Relaxed structures: Pbcn Mo2C(010) on Im-3m V(110)

3 cells of Mo2C(010) on 12 of V(110), with [001] along [1-1-1]; the film is strained by +3.0% and −0.9% in the plane and −1.2% along its normal. The learned potential PET-MAD placed the film on the substrate, for up to three pairs of terminations. DFT then relaxed up to 6 Å on each side of the interface, with the rest of the substrate held and the rest of the film rigid, and the same atoms of each slab alone.

The interface (24 C, 48 Mo and 72 V atoms), relaxed in r2SCAN+rVV10:
144
Lattice="5.1596 0 0 0 14.5935 0 0 0 35.84" pbc="T T F"
V 0.862 1.204 6.547
V 3.442 1.204 6.547
V 0.003 3.636 6.547
V 2.582 3.636 6.547
V 1.722 6.069 6.547
V 4.302 6.069 6.547
V 0.862 8.501 6.547
V 3.442 8.501 6.547
V 0.003 10.933 6.547
V 2.582 10.933 6.547
V 1.722 13.365 6.547
V 4.302 13.365 6.547
V 1.72 2.423 8.512
V 4.3 2.423 8.512
V 0.861 4.855 8.512
V 3.44 4.855 8.512
V 0.001 7.288 8.512
V 2.58 7.288 8.512
V 1.72 9.72 8.512
V 4.3 9.72 8.512
V 0.861 12.152 8.512
V 3.44 12.152 8.512
V 0.001 14.584 8.512
V 2.58 14.584 8.512
V 0.859 1.214 10.647
V 3.439 1.214 10.647
V 2.579 3.647 10.647
V 5.159 3.647 10.647
V 1.719 6.079 10.647
V 4.299 6.079 10.647
V 0.859 8.511 10.647
V 3.439 8.511 10.647
V 2.579 10.943 10.647
V 5.159 10.943 10.647
V 1.719 13.376 10.647
V 4.299 13.376 10.647
V 2.582 0.015 12.746
V 5.147 0.048 12.735
V 4.289 2.459 12.75
V 2.588 7.273 12.731
V 1.753 9.699 12.739
V 4.306 9.724 12.725
V 0.86 12.182 12.733
V 3.453 12.152 12.719
V 1.693 2.473 12.764
V 0.854 4.875 12.755
V 3.423 4.875 12.773
V 0.009 7.287 12.757
V 0.8 1.226 14.836
V 3.416 1.27 14.804
V 2.53 3.651 14.843
V 4.295 6.081 14.836
V 0.894 8.521 14.807
V 3.459 8.513 14.848
V 0.012 10.919 14.776
V 2.653 10.974 14.79
V 1.735 13.409 14.769
V 4.325 13.401 14.831
V 5.13 3.667 14.891
V 1.713 6.084 14.886
V 0.91 12.181 16.617
V 5.137 7.372 16.718
V 1.793 9.76 16.729
V 2.638 14.522 16.704
V 3.35 4.867 16.815
V 1.635 2.366 16.875
V 4.165 2.431 17.037
V 4.442 9.803 17.064
V 0.008 0.03 17.211
V 0.69 4.888 17.21
V 3.44 12.162 17.179
V 2.703 7.346 17.264
C 4.276 3.888 18.56
C 4.039 8.486 18.589
C 4.125 13.515 18.628
Mo 2.481 0.299 19
Mo 0.581 7.297 19.036
Mo 2.441 9.922 18.994
Mo 0.658 12.134 18.951
Mo 0.662 2.475 19.061
Mo 2.56 5.072 19.086
Mo 4.994 0.085 20.248
Mo 3.348 2.552 20.23
Mo 4.929 9.841 20.219
Mo 3.296 12.302 20.229
Mo 5.041 4.992 20.272
Mo 3.238 7.415 20.277
C 1.512 8.647 20.335
C 1.567 13.496 20.285
C 1.606 3.751 20.381
Mo 2.455 0.07 21.835
C 4.148 1.337 21.763
C 4.141 6.205 21.794
C 4.132 11.067 21.756
Mo 0.674 12.311 21.811
Mo 0.669 2.599 21.896
Mo 2.468 4.935 21.902
Mo 0.656 7.471 21.874
Mo 2.446 9.816 21.855
Mo 5.025 0.082 23.261
C 1.564 1.329 23.286
Mo 3.281 2.568 23.278
Mo 5.017 4.962 23.285
C 1.559 6.209 23.301
Mo 3.259 7.453 23.278
Mo 5.004 9.833 23.269
C 1.559 11.069 23.278
Mo 3.258 12.317 23.261
Mo 2.439 0.145 24.807
Mo 0.682 2.533 24.803
C 4.14 3.771 24.802
Mo 2.439 5.01 24.807
Mo 0.682 7.398 24.803
C 4.14 8.635 24.802
Mo 2.439 9.874 24.807
Mo 0.682 12.262 24.803
C 4.14 13.5 24.802
C 1.561 3.767 26.247
C 1.561 8.631 26.247
C 1.561 13.496 26.247
Mo 5.012 0.153 26.257
Mo 3.272 2.523 26.256
Mo 5.012 5.017 26.257
Mo 3.272 7.387 26.256
Mo 5.012 9.882 26.257
Mo 3.272 12.252 26.256
Mo 2.45 0.034 27.814
C 4.147 1.337 27.829
Mo 0.683 2.638 27.816
Mo 2.45 4.899 27.814
C 4.147 6.202 27.829
Mo 0.683 7.503 27.816
Mo 2.45 9.763 27.814
C 4.147 11.066 27.829
Mo 0.683 12.367 27.816
Mo 0.038 0.053 29.001
Mo 3.1 2.622 29.002
Mo 0.038 4.918 29.001
Mo 3.1 7.487 29.002
Mo 0.038 9.782 29.001
Mo 3.1 12.351 29.002
C 1.567 1.339 29.331
C 1.567 6.204 29.331
C 1.567 11.068 29.331

The strained slab of Pbcn Mo2C(010) alone (24 C and 48 Mo atoms), relaxed in r2SCAN+rVV10:
72
Lattice="5.1596 0 0 0 14.5935 0 0 0 24" pbc="T T F"
C 4.141 8.661 6.75
C 4.141 13.526 6.75
C 4.141 3.797 6.75
Mo 2.609 0.23 7.04
Mo 0.514 2.499 7.04
Mo 2.609 5.094 7.04
Mo 0.514 7.364 7.04
Mo 2.609 9.959 7.04
Mo 0.514 12.229 7.04
Mo 5.039 0.245 8.2
Mo 3.244 2.484 8.2
C 1.562 3.797 8.206
Mo 5.039 5.109 8.2
Mo 3.244 7.349 8.2
C 1.562 8.661 8.206
Mo 5.039 9.974 8.2
Mo 3.244 12.213 8.2
C 1.562 13.526 8.206
Mo 2.422 0.081 9.803
C 4.141 1.365 9.755
Mo 0.701 2.648 9.803
Mo 2.423 4.946 9.803
C 4.141 6.229 9.755
Mo 0.701 7.512 9.803
Mo 2.422 9.81 9.803
C 4.141 11.094 9.755
Mo 0.701 12.377 9.803
Mo 5.008 0.135 11.248
C 1.562 1.364 11.233
Mo 3.276 2.595 11.247
Mo 5.008 4.999 11.248
C 1.562 6.229 11.233
Mo 3.275 7.459 11.247
Mo 5.008 9.864 11.248
C 1.562 11.093 11.233
Mo 3.275 12.324 11.247
Mo 2.44 0.172 12.767
Mo 0.683 2.56 12.762
C 4.141 3.797 12.762
Mo 2.44 5.036 12.767
Mo 0.683 7.424 12.762
C 4.141 8.662 12.762
Mo 2.44 9.901 12.767
Mo 0.683 12.289 12.762
C 4.141 13.526 12.762
Mo 5.014 0.179 14.217
Mo 3.273 2.549 14.216
C 1.562 3.793 14.207
Mo 5.014 5.044 14.217
Mo 3.273 7.414 14.216
C 1.562 8.658 14.207
Mo 5.014 9.908 14.217
Mo 3.273 12.278 14.216
C 1.562 13.523 14.207
Mo 2.451 0.061 15.774
C 4.148 1.364 15.789
Mo 0.684 2.665 15.775
Mo 2.451 4.925 15.774
C 4.148 6.228 15.789
Mo 0.684 7.529 15.775
Mo 2.451 9.79 15.774
C 4.148 11.093 15.789
Mo 0.684 12.394 15.775
Mo 0.04 0.08 16.961
Mo 3.101 2.649 16.962
Mo 0.04 4.944 16.961
Mo 3.101 7.513 16.962
Mo 0.04 9.809 16.961
Mo 3.101 12.378 16.962
C 1.568 1.366 17.29
C 1.568 6.23 17.29
C 1.568 11.095 17.29

The interface (24 C, 48 Mo and 72 V atoms), relaxed in r2SCAN+rVV10:
144
Lattice="5.1596 0 0 0 14.5935 0 0 0 35.84" pbc="T T F"
V 0.862 1.204 6.562
V 3.442 1.204 6.562
V 0.003 3.636 6.562
V 2.582 3.636 6.562
V 1.722 6.069 6.562
V 4.302 6.069 6.562
V 0.862 8.501 6.562
V 3.442 8.501 6.562
V 0.003 10.933 6.562
V 2.582 10.933 6.562
V 1.722 13.365 6.562
V 4.302 13.365 6.562
V 1.72 2.423 8.527
V 4.3 2.423 8.527
V 0.861 4.855 8.527
V 3.44 4.855 8.527
V 0.001 7.288 8.527
V 2.58 7.288 8.527
V 1.72 9.72 8.527
V 4.3 9.72 8.527
V 0.861 12.152 8.527
V 3.44 12.152 8.527
V 0.001 14.584 8.527
V 2.58 14.584 8.527
V 0.859 1.214 10.662
V 3.439 1.214 10.662
V 2.579 3.647 10.662
V 5.159 3.647 10.662
V 1.719 6.079 10.662
V 4.299 6.079 10.662
V 0.859 8.511 10.662
V 3.439 8.511 10.662
V 2.579 10.943 10.662
V 5.159 10.943 10.662
V 1.719 13.376 10.662
V 4.299 13.376 10.662
V 3.463 4.836 12.737
V 0.867 4.851 12.739
V 2.573 7.312 12.74
V 5.137 7.328 12.738
V 1.767 2.38 12.761
V 4.328 2.407 12.755
V 1.675 9.785 12.762
V 4.274 9.757 12.755
V 0.846 12.188 12.752
V 3.418 12.18 12.779
V 0.027 14.579 12.778
V 2.599 14.571 12.752
V 1.723 6.088 14.719
V 0.948 1.215 14.831
V 0.057 3.592 14.817
V 2.692 3.651 14.815
V 0.758 8.524 14.816
V 3.393 8.583 14.813
V 2.505 10.963 14.83
V 3.51 1.211 14.905
V 4.303 6.085 14.883
V 5.103 10.961 14.904
V 1.729 13.385 14.892
V 4.307 13.385 14.866
V 0.932 4.933 16.607
V 2.537 7.274 16.606
V 0.103 0.058 16.769
V 1.947 2.558 16.798
V 1.524 9.644 16.801
V 3.368 12.132 16.768
V 4.583 2.496 17.166
V 4.047 9.69 17.161
V 2.815 0.039 17.257
V 3.499 4.882 17.285
V 5.127 7.303 17.288
V 0.651 12.142 17.256
C 4.231 1.063 18.617
C 4.395 11.115 18.617
C 4.314 6.086 18.795
Mo 0.856 4.903 18.934
Mo 2.609 7.263 18.933
Mo 2.553 2.305 19.038
Mo 0.905 9.863 19.04
Mo 2.613 12.105 19.049
Mo 0.849 0.064 19.051
Mo 5.125 2.438 20.301
Mo 3.428 4.863 20.321
Mo 0.039 7.303 20.323
Mo 3.497 9.732 20.301
Mo 0.017 12.184 20.335
Mo 3.448 14.58 20.335
C 1.704 3.637 20.395
C 1.761 8.531 20.394
C 1.733 13.381 20.471
C 4.304 3.654 21.841
Mo 0.829 4.894 21.819
Mo 2.638 7.277 21.818
C 4.322 8.518 21.841
Mo 0.832 0.019 21.889
Mo 2.616 2.418 21.857
Mo 0.85 9.753 21.857
Mo 2.636 12.151 21.889
C 4.313 13.383 21.874
Mo 0.017 2.452 23.35
C 1.733 6.086 23.348
Mo 3.446 9.718 23.35
C 1.733 1.232 23.375
Mo 3.429 4.853 23.359
Mo 0.035 7.317 23.358
C 1.732 10.941 23.374
Mo 0.033 12.176 23.37
Mo 3.432 14.588 23.371
C 4.311 1.22 24.835
Mo 2.616 2.457 24.833
Mo 0.85 4.851 24.832
C 4.311 6.085 24.835
Mo 2.616 7.321 24.833
Mo 0.85 9.715 24.832
C 4.311 10.949 24.835
Mo 2.616 12.186 24.833
Mo 0.85 14.579 24.832
C 1.729 3.651 26.32
C 1.729 8.515 26.32
C 1.729 13.38 26.32
Mo 3.427 0.017 26.354
Mo 0.03 2.424 26.355
Mo 3.427 4.881 26.354
Mo 0.03 7.288 26.355
Mo 3.427 9.746 26.354
Mo 0.03 12.153 26.355
Mo 0.844 0.032 27.772
Mo 2.618 2.409 27.775
Mo 0.844 4.896 27.772
Mo 2.618 7.274 27.775
Mo 0.844 9.761 27.772
Mo 2.618 12.138 27.775
C 4.308 3.656 27.874
C 4.308 8.521 27.874
C 4.308 13.385 27.874
Mo 3.445 0.241 29.137
Mo 0.018 2.209 29.137
Mo 3.445 5.106 29.137
Mo 0.018 7.073 29.137
Mo 3.445 9.97 29.137
Mo 0.018 11.938 29.137
C 1.727 1.219 29.329
C 1.727 6.084 29.329
C 1.727 10.948 29.329

The strained slab of Pbcn Mo2C(010) alone (24 C and 48 Mo atoms), relaxed in r2SCAN+rVV10:
72
Lattice="5.1596 0 0 0 14.5935 0 0 0 24" pbc="T T F"
C 4.312 1.223 6.705
C 4.312 6.087 6.705
C 4.312 10.952 6.705
Mo 0.878 0.289 6.891
Mo 2.587 2.157 6.891
Mo 0.878 5.154 6.891
Mo 2.587 7.022 6.892
Mo 0.878 10.018 6.891
Mo 2.587 11.886 6.892
C 1.733 3.655 8.141
C 1.733 8.52 8.141
C 1.733 13.384 8.141
Mo 3.425 0.034 8.316
Mo 0.041 2.412 8.316
Mo 3.425 4.898 8.316
Mo 0.041 7.276 8.316
Mo 3.425 9.763 8.316
Mo 0.041 12.14 8.316
Mo 0.848 0.03 9.711
Mo 2.618 2.416 9.711
Mo 0.848 4.894 9.711
Mo 2.618 7.28 9.711
Mo 0.848 9.759 9.711
Mo 2.618 12.145 9.711
C 4.312 3.655 9.772
C 4.312 8.52 9.772
C 4.312 13.384 9.772
Mo 3.43 0.001 11.248
C 1.733 1.223 11.25
Mo 0.034 2.444 11.247
Mo 3.43 4.866 11.248
C 1.733 6.088 11.25
Mo 0.034 7.308 11.247
Mo 3.43 9.73 11.248
C 1.733 10.953 11.25
Mo 0.034 12.173 11.247
C 4.312 1.222 12.736
Mo 2.616 2.458 12.734
Mo 0.851 4.852 12.733
C 4.312 6.086 12.736
Mo 2.616 7.323 12.734
Mo 0.851 9.717 12.733
C 4.312 10.951 12.736
Mo 2.616 12.187 12.734
Mo 0.851 14.581 12.733
C 1.73 3.653 14.221
C 1.73 8.517 14.221
C 1.73 13.382 14.221
Mo 3.427 0.018 14.255
Mo 0.03 2.426 14.256
Mo 3.427 4.883 14.255
Mo 0.03 7.29 14.256
Mo 3.427 9.747 14.255
Mo 0.03 12.155 14.256
Mo 0.845 0.034 15.673
Mo 2.618 2.411 15.676
Mo 0.845 4.898 15.673
Mo 2.618 7.275 15.676
Mo 0.845 9.763 15.673
Mo 2.618 12.14 15.676
C 4.308 3.658 15.775
C 4.308 8.522 15.775
C 4.308 13.387 15.775
Mo 3.445 0.243 17.038
Mo 0.018 2.211 17.038
Mo 3.445 5.107 17.038
Mo 0.018 7.075 17.038
Mo 3.445 9.972 17.038
Mo 0.018 11.94 17.038
C 1.728 1.221 17.229
C 1.728 6.085 17.229
C 1.728 10.95 17.229
